Relaxed structures: P41212 TeO2(100) on P42/mnm CoF2(100)

2 cells of TeO2(100) on 5 of CoF2(100), with [010] along [010]; the film is strained by +4.6% and −3.0% in the plane and +0.6% along its normal. The learned potential PET-MAD placed the film on the substrate, for up to three pairs of terminations. DFT then relaxed up to 6 Å on each side of the interface, with the rest of the substrate held and the rest of the film rigid, and the same atoms of each slab alone.

The interface (40 Co, 80 F, 64 O and 32 Te atoms), relaxed in r2SCAN+rVV10:
216
Lattice="0 4.6316 0 -15.8944 0 0 0 0 51.2" pbc="T T F"
F -12.718 1.695 6.708
F -9.539 1.695 6.708
F -6.36 1.695 6.708
F -3.182 1.695 6.708
F -0.003 1.695 6.708
Co -14.307 2.273 7.664
Co -11.128 2.273 7.664
Co -7.949 2.273 7.664
Co -4.77 2.273 7.664
Co -1.591 2.273 7.664
F -12.716 3.332 8.54
F -9.537 3.332 8.54
F -6.358 3.332 8.54
F -3.179 3.332 8.54
F 0 3.332 8.54
F -14.306 0.962 9.16
F -11.127 0.962 9.16
F -7.948 0.962 9.16
F -4.769 0.962 9.16
F -1.59 0.962 9.16
Co -12.716 0.003 10.041
Co -9.537 0.003 10.041
Co -6.358 0.003 10.041
Co -3.18 0.003 10.041
Co -0.001 0.003 10.041
F -14.306 3.704 10.94
F -11.127 3.704 10.94
F -7.948 3.704 10.94
F -4.77 3.704 10.94
F -1.591 3.704 10.94
F -12.715 1.393 11.476
F -9.537 1.393 11.476
F -6.358 1.393 11.476
F -3.179 1.393 11.476
F 0 1.393 11.476
Co -14.305 2.316 12.382
Co -11.126 2.316 12.382
Co -7.947 2.316 12.382
Co -4.768 2.316 12.382
Co -1.589 2.316 12.382
F -12.716 3.226 13.292
F -9.537 3.226 13.292
F -6.358 3.226 13.292
F -3.179 3.226 13.292
F 0 3.226 13.292
F -14.305 0.91 13.787
F -11.126 0.91 13.787
F -7.947 0.91 13.787
F -4.768 0.91 13.787
F -1.589 0.91 13.787
Co -12.716 0 14.697
Co -9.537 0 14.697
Co -6.358 0 14.697
Co -3.179 0 14.697
Co 0 0 14.697
F -14.305 3.721 15.608
F -11.126 3.721 15.608
F -7.947 3.721 15.608
F -4.768 3.721 15.608
F -1.589 3.721 15.608
F -12.716 1.405 16.103
F -9.537 1.405 16.103
F -6.358 1.405 16.103
F -3.179 1.405 16.103
F 0 1.405 16.103
Co -14.305 2.316 17.013
Co -11.126 2.316 17.013
Co -7.947 2.316 17.013
Co -4.768 2.316 17.013
Co -1.589 2.316 17.013
F -12.716 3.226 17.924
F -9.537 3.226 17.924
F -6.358 3.226 17.924
F -3.179 3.226 17.924
F 0 3.226 17.924
F -14.305 0.91 18.419
F -11.126 0.91 18.419
F -7.947 0.91 18.419
F -4.768 0.91 18.419
F -1.589 0.91 18.419
Co -12.716 0 19.329
Co -9.537 0 19.329
Co -6.358 0 19.329
Co -3.179 0 19.329
Co 0 0 19.329
F -11.131 3.67 20.114
F -7.962 3.673 20.185
F -4.761 3.687 20.179
F -1.544 3.707 20.209
F -14.317 3.676 20.257
F -6.335 1.395 20.736
F -12.787 1.339 20.81
F -9.498 1.271 20.847
F -3.181 1.4 20.776
F -0.009 1.376 20.848
Co -11.146 2.29 21.487
Co -7.885 2.33 21.655
Co -4.763 2.353 21.685
Co -1.586 2.369 21.677
Co -14.329 2.315 21.771
F -9.608 3.251 22.333
F -3.142 3.495 22.34
F -12.614 3.381 22.36
F -6.347 3.36 22.396
F -15.838 3.208 22.767
F -11.113 1.015 23.048
F -7.745 0.99 23.135
F -4.928 0.951 23.146
F -14.379 0.831 23.256
F -1.976 1.431 23.33
Co -9.369 0.065 23.614
Co -12.661 0.107 23.903
Co -3.294 0.088 23.87
Co -6.39 4.352 24.194
F -4.697 3.315 24.439
F -8.098 3.402 24.407
F -13.655 3.194 24.593
Co -15.418 4.072 24.577
F -1.38 4.309 24.937
F -10.314 4.611 25.282
Te -11.337 2.405 25.731
O -3.738 0.748 25.848
O -12.617 0.955 25.752
Te -2.914 2.458 25.817
O -6.465 4.47 26.208
O -14.991 4.325 26.528
O -9.929 2.074 26.908
O -1.459 2.069 26.952
O -12.232 3.291 27.16
O -4.02 3.102 27.279
Te -5.183 0.056 27.485
Te -13.515 0.092 27.581
Te -1.184 0.342 28.029
Te -9.201 0.426 27.99
O -7.772 1.558 28.434
O -15.557 1.272 28.671
O -5.924 3.44 28.91
O -13.901 3.331 29.008
O -10.65 0.831 29.144
O -2.64 0.881 29.134
O -0.792 3.674 29.659
O -8.684 3.876 29.66
Te -7.24 2.748 30.078
Te -15.201 2.662 30.209
Te -11.197 2.448 30.366
Te -3.24 2.456 30.361
O -12.662 1.314 30.79
O -4.699 1.313 30.781
O -9.763 1.988 31.503
O -1.816 1.988 31.503
O -14.656 4.208 31.494
O -6.709 4.208 31.494
O -11.781 3.634 32.054
O -3.834 3.634 32.054
Te -13.179 0.197 32.496
Te -5.232 0.197 32.496
Te -9.216 0.388 32.805
Te -1.269 0.388 32.805
O -15.743 1.583 33.22
O -7.795 1.583 33.22
O -10.665 0.892 33.897
O -2.718 0.892 33.897
O -13.716 3.312 33.891
O -5.769 3.312 33.891
O -8.649 3.895 34.468
O -0.701 3.895 34.468
Te -15.193 2.7 34.895
Te -7.245 2.7 34.895
Te -11.211 2.492 35.206
Te -3.264 2.492 35.206
O -12.631 1.283 35.607
O -4.684 1.283 35.607
O -9.763 1.988 36.307
O -1.816 1.988 36.307
O -14.656 4.208 36.298
O -6.709 4.208 36.298
O -11.781 3.634 36.857
O -3.834 3.634 36.857
Te -13.179 0.197 37.3
Te -5.232 0.197 37.3
Te -9.216 0.388 37.609
Te -1.269 0.388 37.609
O -15.743 1.583 38.024
O -7.795 1.583 38.024
O -10.665 0.892 38.7
O -2.718 0.892 38.7
O -13.716 3.312 38.695
O -5.769 3.312 38.695
O -8.627 3.927 39.315
O -0.68 3.927 39.315
Te -15.171 2.734 39.755
Te -7.224 2.734 39.755
Te -11.215 2.45 40.02
Te -3.268 2.45 40.02
O -12.62 1.26 40.493
O -4.672 1.26 40.493
O -9.762 1.869 41.062
O -1.815 1.869 41.062
O -14.582 4.181 41.187
O -6.634 4.181 41.187
O -11.724 3.578 41.73
O -3.777 3.578 41.73
Te -13.097 0.147 42.21
Te -5.15 0.147 42.21
Te -9.398 0.436 42.553
Te -1.451 0.436 42.553
O -15.883 1.805 42.836
O -7.936 1.805 42.836
O -10.771 1.025 43.569
O -2.824 1.025 43.569
O -13.678 3.305 43.721
O -5.731 3.305 43.721
O -8.422 4.208 44.33
O -0.475 4.208 44.33
Te -15.292 2.684 44.432
Te -7.345 2.684 44.432

The strained slab of P41212 TeO2(100) alone (64 O and 32 Te atoms), relaxed in r2SCAN+rVV10:
96
Lattice="0 4.6316 0 -15.8944 0 0 0 0 32" pbc="T T F"
Te -11.183 2.632 6.655
Te -3.235 2.633 6.656
O -12.212 1.09 6.758
O -4.265 1.092 6.759
O -9.574 2.06 7.379
O -1.627 2.061 7.379
O -14.578 4.305 7.522
O -6.631 4.306 7.524
O -11.797 3.495 8.244
O -3.849 3.497 8.244
Te -13.218 0.252 8.542
Te -5.271 0.253 8.543
Te -8.967 0.562 8.87
Te -1.02 0.563 8.87
O -15.546 1.759 9.334
O -7.599 1.758 9.335
O -10.427 1.148 9.92
O -2.479 1.148 9.92
O -13.596 3.488 10.046
O -5.649 3.489 10.047
O -8.489 4.071 10.563
O -0.542 4.071 10.563
Te -15.054 2.876 11.056
Te -7.107 2.876 11.056
Te -11.067 2.623 11.302
Te -3.12 2.623 11.302
O -12.473 1.422 11.716
O -4.526 1.422 11.716
O -9.64 2.13 12.441
O -1.692 2.13 12.441
O -14.533 4.35 12.432
O -6.586 4.35 12.432
O -11.658 3.776 12.991
O -3.711 3.776 12.991
Te -13.056 0.339 13.434
Te -5.109 0.339 13.434
Te -9.093 0.53 13.743
Te -1.146 0.53 13.743
O -15.62 1.725 14.158
O -7.672 1.725 14.158
O -10.542 1.034 14.834
O -2.595 1.034 14.834
O -13.593 3.454 14.829
O -5.646 3.454 14.829
O -8.525 4.037 15.405
O -0.578 4.037 15.405
Te -15.07 2.842 15.833
Te -7.122 2.842 15.833
Te -11.088 2.634 16.143
Te -3.141 2.634 16.143
O -12.508 1.425 16.544
O -4.561 1.425 16.544
O -9.64 2.13 17.244
O -1.692 2.13 17.244
O -14.533 4.35 17.236
O -6.586 4.35 17.236
O -11.658 3.776 17.795
O -3.711 3.776 17.795
Te -13.056 0.339 18.237
Te -5.109 0.339 18.237
Te -9.093 0.53 18.546
Te -1.146 0.53 18.546
O -15.62 1.725 18.962
O -7.672 1.725 18.962
O -10.542 1.034 19.638
O -2.595 1.034 19.638
O -13.593 3.454 19.633
O -5.646 3.454 19.633
O -8.504 4.069 20.253
O -0.556 4.069 20.253
Te -15.048 2.876 20.692
Te -7.101 2.876 20.692
Te -11.092 2.592 20.957
Te -3.145 2.592 20.957
O -12.497 1.401 21.431
O -4.549 1.401 21.431
O -9.639 2.011 21.999
O -1.692 2.011 21.999
O -14.459 4.323 22.125
O -6.511 4.323 22.125
O -11.601 3.72 22.667
O -3.654 3.72 22.667
Te -12.974 0.289 23.147
Te -5.027 0.289 23.147
Te -9.275 0.578 23.491
Te -1.328 0.578 23.491
O -15.76 1.947 23.774
O -7.813 1.947 23.774
O -10.648 1.167 24.506
O -2.701 1.167 24.506
O -13.555 3.447 24.659
O -5.608 3.447 24.659
O -8.299 4.35 25.268
O -0.352 4.35 25.268
Te -15.169 2.826 25.369
Te -7.222 2.826 25.369
